Relaxed structures: Pbam PbZrO3(100) on Fd-3m Ge(100)

1 cell of PbZrO3(100) on 6 of Ge(100), with [001] along [011]; the film is strained by +1.7% and −2.3% in the plane and +0.3% along its normal. The learned potential PET-MAD placed the film on the substrate, for up to three pairs of terminations. DFT then relaxed up to 6 Å on each side of the interface, with the rest of the substrate held and the rest of the film rigid, and the same atoms of each slab alone.

The interface (96 Ge, 12 H, 84 O, 28 Pb and 28 Zr atoms), relaxed in r2SCAN+rVV10:
248
Lattice="8.0016 0 0 0 12.0024 0 0 0 60.48" pbc="T T F"
H 1.194 2.016 7.517
H 2.812 2.007 7.522
H 5.195 2.016 7.517
H 6.813 2.007 7.522
H 1.194 6.016 7.517
H 2.812 6.008 7.522
H 5.195 6.016 7.517
H 6.813 6.008 7.522
H 1.194 10.017 7.517
H 2.812 10.009 7.522
H 5.195 10.017 7.517
H 6.813 10.009 7.522
Ge 0.005 2.009 8.461
Ge 4.006 2.009 8.461
Ge 0.005 6.01 8.461
Ge 4.006 6.01 8.461
Ge 0.005 10.011 8.461
Ge 4.006 10.011 8.461
Ge 0.003 0.008 9.839
Ge 4.004 0.008 9.839
Ge 0.003 4.009 9.839
Ge 4.004 4.009 9.839
Ge 0.003 8.01 9.839
Ge 4.004 8.01 9.839
Ge 2.004 0.005 11.248
Ge 6.004 0.005 11.248
Ge 2.004 4.005 11.248
Ge 6.004 4.005 11.248
Ge 2.004 8.006 11.248
Ge 6.004 8.006 11.248
Ge 2.001 2.004 12.669
Ge 6.002 2.004 12.669
Ge 2.001 6.005 12.669
Ge 6.002 6.005 12.669
Ge 2.001 10.006 12.669
Ge 6.002 10.006 12.669
Ge 0 2 14.085
Ge 4.001 2 14.085
Ge 0 6.001 14.085
Ge 4.001 6.001 14.085
Ge 0 10.002 14.085
Ge 4.001 10.002 14.085
Ge 0 0 15.5
Ge 4.001 0 15.5
Ge 0 4.001 15.5
Ge 4.001 4.001 15.5
Ge 0 8.002 15.5
Ge 4.001 8.002 15.5
Ge 2 0 16.914
Ge 6.001 0 16.914
Ge 2 4.001 16.914
Ge 6.001 4.001 16.914
Ge 2 8.002 16.914
Ge 6.001 8.002 16.914
Ge 2 2 18.329
Ge 6.001 2 18.329
Ge 2 6.001 18.329
Ge 6.001 6.001 18.329
Ge 2 10.002 18.329
Ge 6.001 10.002 18.329
Ge 0 2 19.743
Ge 4.001 2 19.743
Ge 0 6.001 19.743
Ge 4.001 6.001 19.743
Ge 0 10.002 19.743
Ge 4.001 10.002 19.743
Ge 0 0 21.158
Ge 4.001 0 21.158
Ge 0 4.001 21.158
Ge 4.001 4.001 21.158
Ge 0 8.002 21.158
Ge 4.001 8.002 21.158
Ge 2 0 22.572
Ge 6.001 0 22.572
Ge 2 4.001 22.572
Ge 6.001 4.001 22.572
Ge 2 8.002 22.572
Ge 6.001 8.002 22.572
Ge 2 2 23.987
Ge 6.001 2 23.987
Ge 2 6.001 23.987
Ge 6.001 6.001 23.987
Ge 2 10.002 23.987
Ge 6.001 10.002 23.987
Ge 3.999 1.992 25.361
Ge 7.999 2.056 25.443
Ge 4.003 6.031 25.399
Ge 7.998 6.002 25.433
Ge 4.001 9.93 25.351
Ge 0 9.96 25.465
Ge 4.019 11.956 26.687
Ge 0.03 0.04 26.816
Ge 4.029 3.966 26.801
Ge 4.055 8.01 26.844
Ge 0.016 7.936 26.933
Ge 0.005 4.04 26.957
Ge 5.977 11.949 28.164
Ge 2.062 11.972 28.199
Ge 2.084 4.299 28.322
Ge 2.087 7.944 28.302
Ge 5.958 4.266 28.371
Ge 5.992 7.91 28.376
Ge 5.286 2.042 29.202
Ge 2.779 2.094 29.156
Ge 1.352 9.975 29.49
Ge 5.276 9.996 29.484
Ge 2.728 6.126 29.89
Ge 5.369 6.068 30.001
O 6.049 10.302 31.25
O 2.044 10.051 31.274
Zr 4.013 10.205 31.947
Zr 0.006 10.309 31.957
Pb 2.253 1.494 32.12
Pb 6.019 1.606 32.132
Pb 1.982 4.844 32.459
O 0.17 0.039 32.775
O 3.809 11.925 32.806
O 4.183 2.611 32.975
O 7.549 2.843 33.099
Pb 6.117 5.065 33.144
O 0.285 6.021 33.256
O 4.192 8.915 33.31
O 3.612 5.937 33.372
O 7.882 9.03 33.354
O 1.994 1.591 34.321
O 5.985 1.037 34.428
Zr 0.061 7.412 34.691
Zr 3.951 7.353 34.688
Zr 4.043 1.577 34.816
Zr 7.964 1.609 34.755
O 6.014 6.925 34.764
Pb 6.005 10.398 35.046
Pb 1.985 10.57 34.973
O 2.006 7.954 35.102
O 0.21 11.857 35.92
O 3.76 11.867 35.95
O 4.208 2.945 36.209
O 7.825 2.921 36.22
O 4.445 8.983 36.191
O 7.561 8.978 36.185
O 0.28 6.156 36.391
O 3.746 6.178 36.435
O 1.998 10.153 37.289
Pb 5.987 7.523 37.378
Pb 2 7.435 37.451
O 6.002 10.889 37.454
Zr 0 4.49 37.552
Zr 4.002 4.489 37.552
Zr 0 10.492 37.701
Zr 4.002 10.491 37.702
O 6.002 4.889 37.808
Pb 2.003 1.426 37.876
Pb 6.002 1.55 37.918
O 2.001 4.114 37.934
O 0.278 0.106 38.945
O 3.727 0.106 38.944
O 4.388 2.997 39.104
O 7.617 2.997 39.104
O 4.201 8.996 39.102
O 7.801 8.996 39.102
O 0.281 5.887 39.256
O 3.723 5.889 39.255
O 2.002 1.876 40.271
Pb 6.004 4.439 40.287
Pb 2 4.569 40.327
O 6.002 1.1 40.394
Zr 0.001 7.501 40.503
Zr 4.002 7.501 40.503
Zr 0.001 1.499 40.65
Zr 4.002 1.5 40.65
O 6.002 7.102 40.753
Pb 2.001 10.563 40.827
O 2.002 7.876 40.887
Pb 6.001 10.439 40.865
O 0.277 11.885 41.894
O 3.726 11.886 41.895
O 7.617 8.998 42.05
O 4.206 2.994 42.053
O 7.801 2.996 42.051
O 4.388 8.997 42.051
O 0.275 6.105 42.207
O 3.726 6.102 42.205
Pb 6.002 7.551 43.236
O 2.001 10.116 43.215
Pb 2.003 7.422 43.279
O 6.002 10.889 43.354
Zr 0 4.49 43.452
Zr 4.002 4.489 43.452
Zr 0 10.492 43.601
Zr 4.002 10.491 43.602
O 6.002 4.889 43.708
Pb 2.003 1.426 43.776
Pb 6.002 1.55 43.818
O 2.001 4.114 43.834
O 0.278 0.106 44.845
O 3.727 0.106 44.844
O 4.388 2.997 45.004
O 7.617 2.997 45.004
O 4.201 8.996 45.002
O 7.801 8.996 45.002
O 0.281 5.887 45.156
O 3.723 5.889 45.154
O 2.002 1.876 46.171
Pb 6.004 4.439 46.187
Pb 2 4.569 46.227
O 6.002 1.1 46.294
Zr 0.001 7.501 46.403
Zr 4.002 7.501 46.403
Zr 0.001 1.499 46.55
Zr 4.002 1.5 46.55
O 6.002 7.102 46.653
Pb 2.001 10.563 46.727
O 2.002 7.876 46.787
Pb 6.001 10.439 46.765
O 3.74 11.858 47.728
O 0.335 11.946 47.836
O 7.841 3.044 47.91
O 4.389 8.993 47.92
O 7.594 8.998 47.907
O 4.247 2.94 48.041
O 3.785 6.117 48.106
O 0.241 6.159 48.132
O 1.988 10.073 49.031
Pb 2 7.475 49.136
Pb 6.025 7.604 49.077
O 5.977 10.86 49.22
Zr 7.982 4.467 49.296
Zr 4.037 4.497 49.36
Zr 3.954 10.508 49.494
Zr 7.995 10.56 49.531
O 2.024 4.418 49.741
O 6.038 4.95 49.67
Pb 1.768 1.373 49.955
Pb 5.547 1.417 49.961
O 3.736 0.195 50.549
O 0.335 0 50.778
O 7.914 8.948 50.834
O 4.072 8.983 50.871
O 4.41 3.17 50.977
O 7.894 3.318 51.056
O 3.859 5.934 51.187
O 0.219 5.994 51.228
Pb 6.037 4.365 51.991
Pb 1.804 4.474 51.981
Zr 0.024 7.648 52.227
Zr 4.002 7.585 52.191
O 6.013 7.48 52.797
O 2.021 7.62 52.865

The strained slab of Pbam PbZrO3(100) alone (84 O, 28 Pb and 28 Zr atoms), relaxed in r2SCAN+rVV10:
140
Lattice="8.0016 0 0 0 12.0024 0 0 0 35.84" pbc="T T F"
O 2.011 10.32 7.103
O 6.022 10.405 7.197
Zr 0.027 10.329 7.793
Zr 4.012 10.251 7.767
Pb 2.175 1.27 7.952
Pb 5.966 1.548 7.972
Pb 2.047 4.627 8.562
O 4.174 2.611 8.845
O 3.8 11.891 8.797
O 0.205 11.982 8.812
O 7.572 2.79 8.953
O 4.077 8.935 9.132
O 7.986 8.92 9.085
O 3.559 5.906 9.258
O 0.322 5.721 9.454
Pb 6.465 4.473 10.094
O 1.986 1.665 10.153
O 5.983 1.037 10.294
Zr 3.979 7.349 10.509
Zr 0.073 7.439 10.53
Zr 7.989 1.488 10.609
Zr 4.023 1.557 10.655
O 6.031 7.109 10.73
Pb 5.974 10.357 10.9
Pb 2.037 10.47 10.856
O 2.02 7.914 10.992
O 3.743 11.876 11.838
O 7.729 3.085 11.88
O 0.255 11.909 11.871
O 4.226 2.962 12.044
O 4.393 9.029 12.021
O 7.631 9.025 12.009
O 0.211 6.177 12.297
O 3.792 6.168 12.279
Pb 6.012 7.492 13.194
O 2.006 10.121 13.195
Pb 2.022 7.436 13.314
O 6.009 10.883 13.32
Zr 0.007 4.484 13.419
Zr 4.009 4.483 13.419
Zr 0.007 10.486 13.568
Zr 4.009 10.485 13.568
Pb 2.009 1.42 13.742
O 6.009 4.883 13.675
Pb 6.008 1.545 13.784
O 2.008 4.108 13.8
O 0.285 0.1 14.811
O 3.733 0.1 14.81
O 4.395 2.991 14.971
O 7.624 2.991 14.97
O 4.208 8.99 14.968
O 7.808 8.99 14.968
O 0.287 5.882 15.123
O 3.73 5.883 15.121
O 2.009 1.87 16.138
Pb 6.011 4.433 16.154
Pb 2.007 4.563 16.194
O 6.009 1.095 16.26
Zr 0.007 7.495 16.37
Zr 4.009 7.495 16.37
Zr 0.008 1.493 16.517
Zr 4.008 1.494 16.517
O 6.009 7.097 16.619
Pb 6.008 10.433 16.732
Pb 2.007 10.557 16.694
O 2.008 7.87 16.753
O 0.283 11.879 17.76
O 3.732 11.88 17.761
O 4.213 2.988 17.919
O 7.808 2.99 17.917
O 4.395 8.991 17.917
O 7.623 8.992 17.916
O 0.282 6.099 18.073
O 3.732 6.097 18.072
Pb 2.01 7.416 19.145
Pb 6.009 7.545 19.102
O 2.007 10.11 19.082
O 6.009 10.883 19.22
Zr 0.007 4.484 19.319
Zr 4.009 4.483 19.319
Zr 0.007 10.486 19.468
Zr 4.009 10.485 19.468
Pb 2.009 1.42 19.642
O 6.009 4.883 19.575
Pb 6.008 1.545 19.684
O 2.008 4.108 19.7
O 0.285 0.1 20.711
O 3.733 0.1 20.71
O 4.395 2.991 20.871
O 7.624 2.991 20.87
O 4.208 8.99 20.868
O 7.808 8.99 20.868
O 0.287 5.882 21.023
O 3.73 5.883 21.021
O 2.009 1.87 22.038
Pb 6.011 4.433 22.054
Pb 2.007 4.563 22.093
O 6.009 1.095 22.16
Zr 0.007 7.495 22.27
Zr 4.009 7.495 22.27
Zr 0.008 1.493 22.417
Zr 4.008 1.494 22.417
O 6.009 7.097 22.519
Pb 6.008 10.433 22.632
Pb 2.007 10.557 22.594
O 2.008 7.87 22.653
O 3.747 11.853 23.594
O 0.342 11.94 23.703
O 7.848 3.038 23.776
O 4.395 8.987 23.787
O 7.601 8.993 23.773
O 4.253 2.934 23.908
O 3.791 6.111 23.972
O 0.247 6.153 23.999
Pb 6.032 7.598 24.943
O 1.994 10.067 24.897
Pb 2.006 7.47 25.003
O 5.984 10.854 25.087
Zr 4.044 4.491 25.227
Zr 7.988 4.461 25.162
Zr 3.96 10.502 25.361
Zr -0.001 10.555 25.398
O 6.044 4.944 25.537
O 2.031 4.412 25.607
Pb 1.775 1.367 25.822
Pb 5.554 1.411 25.828
O 3.743 0.189 26.416
O 0.342 11.997 26.645
O 7.92 8.943 26.7
O 4.078 8.977 26.737
O 4.416 3.165 26.844
O 7.901 3.312 26.922
O 3.866 5.928 27.054
O 0.226 5.988 27.095
Pb 1.811 4.468 27.847
Pb 6.043 4.359 27.858
Zr 0.03 7.642 28.093
Zr 4.008 7.579 28.057
O 6.02 7.475 28.663
O 2.028 7.614 28.731

The interface (96 Ge, 12 H, 84 O, 28 Pb and 28 Zr atoms), relaxed in r2SCAN+rVV10:
248
Lattice="8.0016 0 0 0 12.0024 0 0 0 60.48" pbc="T T F"
H 1.194 2.016 7.549
H 5.195 2.016 7.549
H 1.194 6.016 7.549
H 5.195 6.016 7.549
H 1.194 10.017 7.549
H 5.195 10.017 7.549
H 2.812 2.007 7.554
H 6.813 2.007 7.554
H 2.812 6.008 7.554
H 6.813 6.008 7.554
H 2.812 10.009 7.554
H 6.813 10.009 7.554
Ge 0.005 2.009 8.493
Ge 4.006 2.009 8.493
Ge 0.005 6.01 8.493
Ge 4.006 6.01 8.493
Ge 0.005 10.011 8.493
Ge 4.006 10.011 8.493
Ge 0.003 0.008 9.871
Ge 4.004 0.008 9.871
Ge 0.003 4.009 9.871
Ge 4.004 4.009 9.871
Ge 0.003 8.01 9.871
Ge 4.004 8.01 9.871
Ge 2.004 0.005 11.28
Ge 6.004 0.005 11.28
Ge 2.004 4.005 11.28
Ge 6.004 4.005 11.28
Ge 2.004 8.006 11.28
Ge 6.004 8.006 11.28
Ge 2.001 2.004 12.701
Ge 6.002 2.004 12.701
Ge 2.001 6.005 12.701
Ge 6.002 6.005 12.701
Ge 2.001 10.006 12.701
Ge 6.002 10.006 12.701
Ge 0 2 14.117
Ge 4.001 2 14.117
Ge 0 6.001 14.117
Ge 4.001 6.001 14.117
Ge 0 10.002 14.117
Ge 4.001 10.002 14.117
Ge 0 0 15.532
Ge 4.001 0 15.532
Ge 0 4.001 15.532
Ge 4.001 4.001 15.532
Ge 0 8.002 15.532
Ge 4.001 8.002 15.532
Ge 2 0 16.946
Ge 6.001 0 16.946
Ge 2 4.001 16.946
Ge 6.001 4.001 16.946
Ge 2 8.002 16.946
Ge 6.001 8.002 16.946
Ge 2 2 18.361
Ge 6.001 2 18.361
Ge 2 6.001 18.361
Ge 6.001 6.001 18.361
Ge 2 10.002 18.361
Ge 6.001 10.002 18.361
Ge 0 2 19.775
Ge 4.001 2 19.775
Ge 0 6.001 19.775
Ge 4.001 6.001 19.775
Ge 0 10.002 19.775
Ge 4.001 10.002 19.775
Ge 0 0 21.19
Ge 4.001 0 21.19
Ge 0 4.001 21.19
Ge 4.001 4.001 21.19
Ge 0 8.002 21.19
Ge 4.001 8.002 21.19
Ge 2 0 22.604
Ge 6.001 0 22.604
Ge 2 4.001 22.604
Ge 6.001 4.001 22.604
Ge 2 8.002 22.604
Ge 6.001 8.002 22.604
Ge 2 2 24.019
Ge 6.001 2 24.019
Ge 2 6.001 24.019
Ge 6.001 6.001 24.019
Ge 2 10.002 24.019
Ge 6.001 10.002 24.019
Ge 0.001 1.993 25.371
Ge 7.993 5.974 25.411
Ge 0.005 10.017 25.412
Ge 4.005 2.002 25.499
Ge 3.998 6.028 25.475
Ge 4.008 9.976 25.481
Ge 0.073 0.031 26.789
Ge 7.987 3.953 26.786
Ge 0.019 7.997 26.808
Ge 4.065 4.051 26.914
Ge 4.007 11.96 26.917
Ge 4.015 7.996 26.999
Ge 1.986 3.954 28.238
Ge 6.084 0.023 28.258
Ge 6.1 4.095 28.34
Ge 1.98 11.898 28.333
Ge 6.09 7.825 28.399
Ge 1.95 8.138 28.397
Ge 1.04 5.996 29.224
Ge 7.011 9.962 29.213
Ge 1.342 1.948 29.527
Ge 5.479 2.046 29.566
Ge 6.594 5.935 30.017
Ge 1.462 10.044 29.987
O 2.227 1.992 31.277
O 6.227 2.12 31.375
Zr 0.211 2.1 32.02
Zr 4.159 2.08 32.007
Pb 2.206 5.371 32.032
Pb 6.181 10.717 32.047
O 0.536 3.714 33.036
O 3.917 3.692 33.04
O 0.131 0.517 33.142
O 4.319 0.502 33.133
O 3.636 6.487 33.334
O 0.806 6.506 33.359
O 4.784 9.657 33.395
O 7.606 9.686 33.387
Pb 2.238 7.915 34.443
Pb 6.223 8.265 34.535
O 6.222 5.029 34.616
Zr 0.235 11.133 34.71
Zr 4.195 11.13 34.723
Zr 0.221 5.133 34.762
Zr 4.222 5.124 34.755
O 2.215 10.719 34.88
Pb 6.218 2.241 35.005
Pb 2.213 2.377 35.092
O 2.222 4.657 35.099
O 6.216 11.617 35.111
O 0.033 3.324 35.978
O 4.409 3.327 35.98
O 0.407 6.598 36.204
O 4.03 6.612 36.182
O 4.61 9.6 36.235
O 7.826 9.593 36.228
O 0.561 0.475 36.323
O 3.867 0.479 36.321
O 6.218 1.744 37.353
Pb 6.225 11.103 37.391
O 2.218 2.482 37.499
Pb 2.214 11.231 37.457
Zr 0.218 8.085 37.597
Zr 4.217 8.085 37.597
Zr 0.218 2.084 37.747
Zr 4.218 2.085 37.746
Pb 6.22 5.022 37.921
O 2.218 8.485 37.853
Pb 2.217 5.146 37.963
O 6.218 7.71 37.979
O 4.495 3.702 38.99
O 7.944 3.702 38.989
O 0.417 0.589 39.147
O 4.017 0.59 39.147
O 0.604 6.593 39.149
O 3.833 6.592 39.149
O 4.498 9.483 39.301
O 7.941 9.485 39.3
O 6.219 5.472 40.316
Pb 2.22 8.035 40.332
O 2.218 4.696 40.439
Pb 6.217 8.165 40.372
Zr 0.218 11.097 40.548
Zr 4.218 11.097 40.548
Zr 0.218 5.096 40.695
Zr 4.218 5.095 40.695
O 2.218 10.698 40.798
Pb 2.217 2.032 40.91
Pb 6.218 2.156 40.873
O 6.219 11.472 40.932
O 4.494 3.478 41.939
O 7.943 3.479 41.94
O 0.604 0.59 42.096
O 3.833 0.591 42.095
O 0.422 6.59 42.098
O 4.017 6.591 42.096
O 4.492 9.701 42.252
O 7.943 9.698 42.25
O 6.218 1.709 43.26
Pb 6.22 11.018 43.324
Pb 2.218 11.146 43.281
O 2.218 2.482 43.399
Zr 0.218 8.085 43.497
Zr 4.217 8.085 43.497
Zr 0.218 2.084 43.647
Zr 4.218 2.085 43.646
Pb 6.22 5.022 43.821
O 2.218 8.485 43.753
Pb 2.217 5.146 43.863
O 6.218 7.71 43.879
O 4.495 3.702 44.89
O 7.944 3.702 44.889
O 0.417 0.589 45.047
O 4.017 0.59 45.047
O 0.604 6.593 45.049
O 3.833 6.592 45.049
O 4.498 9.483 45.201
O 7.941 9.485 45.2
O 6.219 5.472 46.216
Pb 2.22 8.035 46.232
O 2.218 4.696 46.339
Pb 6.217 8.165 46.272
Zr 0.218 11.097 46.448
Zr 4.218 11.097 46.448
Zr 0.218 5.096 46.595
Zr 4.218 5.095 46.595
O 2.218 10.698 46.698
Pb 2.217 2.032 46.81
Pb 6.218 2.156 46.773
O 6.219 11.472 46.832
O 0.58 0.686 47.892
O 3.854 0.684 47.895
O 4.592 3.575 47.953
O 7.844 3.577 47.954
O 0.417 6.544 48.02
O 4.024 6.545 48.018
O 0 9.823 48.182
O 4.436 9.821 48.178
O 6.216 1.588 49.069
O 2.218 8.53 49.088
Pb 2.216 10.822 49.11
Pb 6.218 10.941 49.187
O 2.216 2.479 49.307
Zr 0.214 8.06 49.429
Zr 4.223 8.062 49.427
Zr 0.234 2.03 49.478
Zr 4.198 2.034 49.476
O 6.219 8.053 49.557
Pb 6.218 4.905 49.696
Pb 2.219 5.308 49.768
O 4.802 3.478 50.843
O 7.622 3.468 50.845
O 0.798 6.719 50.877
O 3.638 6.722 50.875
O 0.186 0.638 51.036
O 4.26 0.655 51.05
O 0.453 9.515 51.111
O 3.993 9.525 51.102
Pb 6.207 2.417 52.162
Pb 2.217 7.899 52.157
Zr 0.248 11.089 52.21
Zr 4.197 11.092 52.209
O 6.223 11.114 52.787
O 2.223 11.121 52.895

The strained slab of Pbam PbZrO3(100) alone (84 O, 28 Pb and 28 Zr atoms), relaxed in r2SCAN+rVV10:
140
Lattice="8.0016 0 0 0 12.0024 0 0 0 35.84" pbc="T T F"
O 2.258 2.022 7.119
O 6.258 2.048 7.219
Zr 0.282 2.06 7.799
Zr 4.234 2.058 7.8
Pb 2.251 5.228 7.891
Pb 6.238 10.819 7.904
O 0.5 3.62 8.911
O 4.013 3.612 8.917
O 0.197 0.521 8.988
O 4.323 0.505 8.976
O 0.839 6.424 9.158
O 3.67 6.419 9.155
O 4.84 9.696 9.182
O 7.655 9.708 9.176
Pb 2.259 7.829 10.286
Pb 6.257 8.296 10.367
O 6.255 5.048 10.46
Zr 0.285 11.115 10.546
Zr 0.246 5.095 10.599
Zr 4.263 5.093 10.599
Zr 4.219 11.113 10.551
O 2.252 10.677 10.712
Pb 6.254 2.216 10.812
Pb 2.252 2.343 10.902
O 2.254 4.618 10.894
O 6.253 11.592 10.918
O 0.056 3.308 11.821
O 4.452 3.311 11.825
O 0.468 6.59 12.014
O 4.038 6.594 12.01
O 4.653 9.561 12.037
O 7.854 9.558 12.034
O 0.595 0.444 12.159
O 3.909 0.446 12.157
O 6.254 1.704 13.195
Pb 6.257 11.105 13.212
O 2.253 2.463 13.326
Pb 2.252 11.215 13.306
Zr 0.253 8.065 13.425
Zr 4.253 8.066 13.425
Zr 0.253 2.064 13.574
Zr 4.253 2.066 13.574
Pb 6.255 5.002 13.748
O 2.253 8.465 13.681
Pb 2.253 5.126 13.791
O 6.254 7.69 13.806
O 4.531 3.682 14.818
O 7.979 3.682 14.816
O 0.452 0.57 14.975
O 4.052 0.57 14.974
O 0.639 6.573 14.977
O 3.869 6.573 14.977
O 4.533 9.463 15.129
O 7.976 9.465 15.127
O 6.255 5.452 16.144
Pb 2.255 8.015 16.16
Pb 6.253 8.145 16.2
O 2.253 4.677 16.266
Zr 0.253 11.077 16.376
Zr 4.254 11.077 16.376
Zr 0.253 5.076 16.523
Zr 4.254 5.075 16.523
O 2.253 10.678 16.625
Pb 2.252 2.012 16.738
Pb 6.254 2.136 16.7
O 6.254 11.452 16.759
O 4.529 3.458 17.766
O 7.979 3.46 17.767
O 0.639 0.571 17.923
O 3.868 0.571 17.923
O 0.457 6.57 17.926
O 4.053 6.572 17.924
O 4.528 9.681 18.08
O 7.978 9.679 18.078
O 6.254 1.69 19.088
Pb 2.253 11.127 19.108
O 2.253 2.463 19.226
Pb 6.256 10.998 19.152
Zr 0.253 8.065 19.325
Zr 4.253 8.066 19.325
Zr 0.253 2.064 19.474
Zr 4.253 2.066 19.474
Pb 6.255 5.002 19.648
O 2.253 8.465 19.581
Pb 2.253 5.126 19.691
O 6.254 7.69 19.706
O 4.531 3.682 20.718
O 7.979 3.682 20.716
O 0.452 0.57 20.875
O 4.052 0.57 20.874
O 0.639 6.573 20.877
O 3.869 6.573 20.877
O 4.533 9.463 21.029
O 7.976 9.465 21.027
O 6.255 5.452 22.044
Pb 2.255 8.015 22.06
Pb 6.253 8.145 22.1
O 2.253 4.677 22.166
Zr 0.253 11.077 22.276
Zr 4.254 11.077 22.276
Zr 0.253 5.076 22.423
Zr 4.254 5.075 22.423
O 2.253 10.678 22.525
Pb 2.252 2.012 22.638
Pb 6.254 2.136 22.6
O 6.254 11.452 22.659
O 0.615 0.666 23.72
O 3.889 0.664 23.723
O 4.627 3.556 23.781
O 7.879 3.557 23.782
O 0.452 6.524 23.848
O 4.059 6.525 23.846
O 0.035 9.804 24.01
O 4.471 9.801 24.006
O 6.252 1.569 24.897
O 2.253 8.51 24.916
Pb 2.252 10.803 24.938
Pb 6.253 10.921 25.015
O 2.251 2.459 25.134
Zr 0.269 2.01 25.306
Zr 4.234 2.014 25.303
Zr 0.249 8.04 25.256
Zr 4.258 8.042 25.255
O 6.255 8.034 25.385
Pb 6.254 4.886 25.523
Pb 2.254 5.288 25.595
O 7.657 3.448 26.673
O 4.838 3.458 26.67
O 0.834 6.699 26.705
O 3.673 6.703 26.703
O 0.221 0.618 26.864
O 4.295 0.635 26.877
O 0.488 9.496 26.939
O 4.029 9.506 26.929
Pb 6.242 2.398 27.99
Pb 2.252 7.879 27.985
Zr 0.283 11.069 28.038
Zr 4.233 11.072 28.036
O 6.259 11.094 28.614
O 2.258 11.101 28.722
